Relaxed structures: Pm-3n Mo3Ge(110) on Fm-3m Au(110)

1 cell of Mo3Ge(110) on 3 of Au(110), with [001] along [1-1-2]; the film is strained by +2.1% and +2.1% in the plane and −1.3% along its normal. The learned potential PET-MAD placed the film on the substrate, for up to three pairs of terminations. DFT then relaxed up to 6 Å on each side of the interface, with the rest of the substrate held and the rest of the film rigid, and the same atoms of each slab alone.

The interface (24 Au, 8 Ge and 24 Mo atoms), relaxed in r2SCAN+rVV10:
56
Lattice="2.9074 4.1116 0 -5.8147 4.1116 0 0 0 38.4" pbc="T T F"
Au -1.448 2.052 7.153
Au -4.355 6.164 7.153
Au -1.448 6.164 7.153
Au -5.81 4.108 8.412
Au -2.903 4.108 8.412
Au 0.004 4.108 8.412
Au -1.45 2.054 9.996
Au -4.357 6.166 9.996
Au -1.45 6.166 9.996
Au -5.813 4.112 11.41
Au -2.906 4.112 11.41
Au 0.001 4.112 11.41
Au -4.359 6.166 12.85
Au -1.464 2.074 12.888
Au -1.438 6.147 12.889
Au -2.906 8.217 14.228
Au -2.923 4.108 14.336
Au 0.026 4.111 14.335
Au -1.456 2.136 15.804
Au -1.434 6.086 15.8
Au -4.365 6.154 15.769
Au -2.905 8.2 17.003
Au -3.015 4.137 17.35
Au 0.129 4.104 17.341
Mo -1.297 2.118 18.568
Mo -1.554 6.113 18.572
Mo -4.316 6.189 19.42
Mo -5.768 4.133 19.665
Mo -2.802 3.564 20.119
Mo -0.026 4.69 20.119
Ge -0.7 2.113 21.14
Ge -2.123 6.145 21.144
Mo 1.447 3.622 21.936
Mo -4.267 4.638 21.938
Mo -2.864 2.072 22.811
Mo -1.411 4.127 22.821
Mo 0.058 1.551 23.669
Mo -2.881 6.706 23.669
Ge -3.592 4.127 24.521
Ge 0.77 4.128 24.522
Mo -1.413 2.587 25.381
Mo -1.411 5.669 25.378
Mo -5.771 4.128 26.244
Mo -4.316 6.184 26.242
Mo -2.852 3.61 27.106
Mo 0.032 4.653 27.103
Ge -0.684 2.079 27.943
Ge -2.131 6.187 27.943
Mo 1.565 3.57 28.796
Mo -4.387 4.695 28.799
Mo -2.866 2.079 29.624
Mo -1.412 4.133 29.622
Mo -0.058 1.638 30.505
Mo -2.757 6.63 30.506
Ge 0.8 4.113 31.239
Ge -3.622 4.157 31.241

The strained slab of Pm-3n Mo3Ge(110) alone (8 Ge and 24 Mo atoms), relaxed in r2SCAN+rVV10:
32
Lattice="2.9074 4.1116 0 -5.8147 4.1116 0 0 0 25.6" pbc="T T F"
Mo -1.251 2.291 6.488
Mo -1.748 5.689 6.485
Mo -5.758 4.099 7.37
Mo -4.335 6.182 7.372
Mo -2.775 3.586 7.856
Mo 0.002 4.705 7.854
Ge -0.691 2.091 8.993
Ge -2.101 6.173 8.99
Mo 1.451 3.653 9.735
Mo -4.253 4.601 9.735
Mo -2.862 2.068 10.631
Mo -1.4 4.118 10.629
Mo 0.075 1.527 11.487
Mo -2.89 6.707 11.485
Ge -3.587 4.118 12.327
Ge 0.775 4.118 12.328
Mo -1.408 2.577 13.188
Mo -1.406 5.66 13.185
Mo -4.31 6.174 14.048
Mo -5.765 4.119 14.05
Mo -2.847 3.601 14.912
Mo 0.037 4.644 14.91
Ge -0.679 2.07 15.749
Ge -2.126 6.177 15.75
Mo 1.571 3.561 16.602
Mo -4.382 4.686 16.605
Mo -2.861 2.07 17.431
Mo -1.407 4.123 17.428
Mo -0.052 1.629 18.312
Mo -2.752 6.62 18.312
Ge -3.617 4.148 19.048
Ge 0.805 4.104 19.045

The interface (24 Au, 8 Ge and 24 Mo atoms), relaxed in r2SCAN+rVV10:
56
Lattice="2.9074 4.1116 0 -5.8147 4.1116 0 0 0 38.4" pbc="T T F"
Au -1.448 2.052 6.827
Au -4.355 6.164 6.827
Au -1.448 6.164 6.827
Au -5.81 4.108 8.086
Au -2.903 4.108 8.086
Au 0.004 4.108 8.086
Au -1.45 2.054 9.67
Au -4.357 6.166 9.67
Au -1.45 6.166 9.67
Au -5.813 4.112 11.084
Au -2.906 4.112 11.084
Au 0.001 4.112 11.084
Au -1.41 2.03 12.52
Au 1.451 2.088 12.587
Au -1.487 6.153 12.558
Au -2.957 4.044 13.854
Au 0.041 4.159 13.991
Au -5.773 4.117 14.136
Au -1.402 2.16 15.387
Au 1.382 2.132 15.549
Au -1.655 5.888 15.529
Au -3.399 3.938 16.572
Au 0.349 4.352 16.882
Au -3.063 7.502 17.758
Ge -1.566 3.446 18.19
Mo -0.728 6.065 18.793
Mo -3.978 5.072 18.903
Mo -0.877 1.464 19.791
Mo 0.559 3.482 19.767
Mo -2.337 7.106 20.443
Mo -2.432 4.12 20.54
Ge -0.193 5.602 21.369
Ge -4.529 5.576 21.45
Mo 2.019 4.022 22.242
Mo -0.916 3.023 22.264
Mo -3.798 3.506 23.117
Mo -2.336 5.58 23.116
Mo 0.556 1.98 23.96
Mo 0.564 5.059 23.963
Ge -1.618 3.518 24.822
Ge -3.073 7.63 24.821
Mo -3.8 5.06 25.678
Mo -0.894 6.089 25.681
Mo -0.896 1.473 26.532
Mo 0.549 3.519 26.533
Mo -2.336 4.027 27.426
Mo -2.341 7.117 27.381
Ge -4.552 5.598 28.201
Ge -0.17 5.582 28.191
Mo 1.933 4.091 29.091
Mo -0.865 2.989 29.26
Mo -3.843 3.515 29.841
Mo -2.352 5.622 29.845
Mo 0.79 1.812 30.743
Mo 0.474 5.126 30.655
Ge -3.116 7.659 31.541

The strained slab of Pm-3n Mo3Ge(110) alone (8 Ge and 24 Mo atoms), relaxed in r2SCAN+rVV10:
32
Lattice="2.9074 4.1116 0 -5.8147 4.1116 0 0 0 26.88" pbc="T T F"
Ge -1.688 3.594 6.728
Mo -3.856 5.119 7.544
Mo -0.667 5.955 7.492
Mo -0.909 1.547 8.407
Mo 0.501 3.54 8.409
Mo -2.321 7.125 8.952
Mo -2.436 4.121 9.179
Ge -4.524 5.598 10.043
Ge -0.192 5.619 10.055
Mo 2.057 4.029 10.828
Mo -0.898 3.034 10.894
Mo -3.798 3.535 11.738
Mo -2.337 5.601 11.738
Mo 0.577 1.99 12.579
Mo 0.585 5.07 12.582
Ge -1.597 3.529 13.441
Ge -3.052 7.64 13.44
Mo -3.779 5.071 14.297
Mo -0.874 6.1 14.3
Mo -0.876 1.483 15.152
Mo 0.57 3.53 15.152
Mo -2.315 4.038 16.045
Mo -2.321 7.127 16
Ge -4.532 5.608 16.82
Ge -0.15 5.592 16.81
Mo 1.953 4.101 17.71
Mo -0.844 3 17.879
Mo -3.822 3.526 18.46
Mo -2.331 5.633 18.464
Mo 0.494 5.136 19.274
Mo 0.811 1.823 19.362
Ge -3.095 7.669 20.16
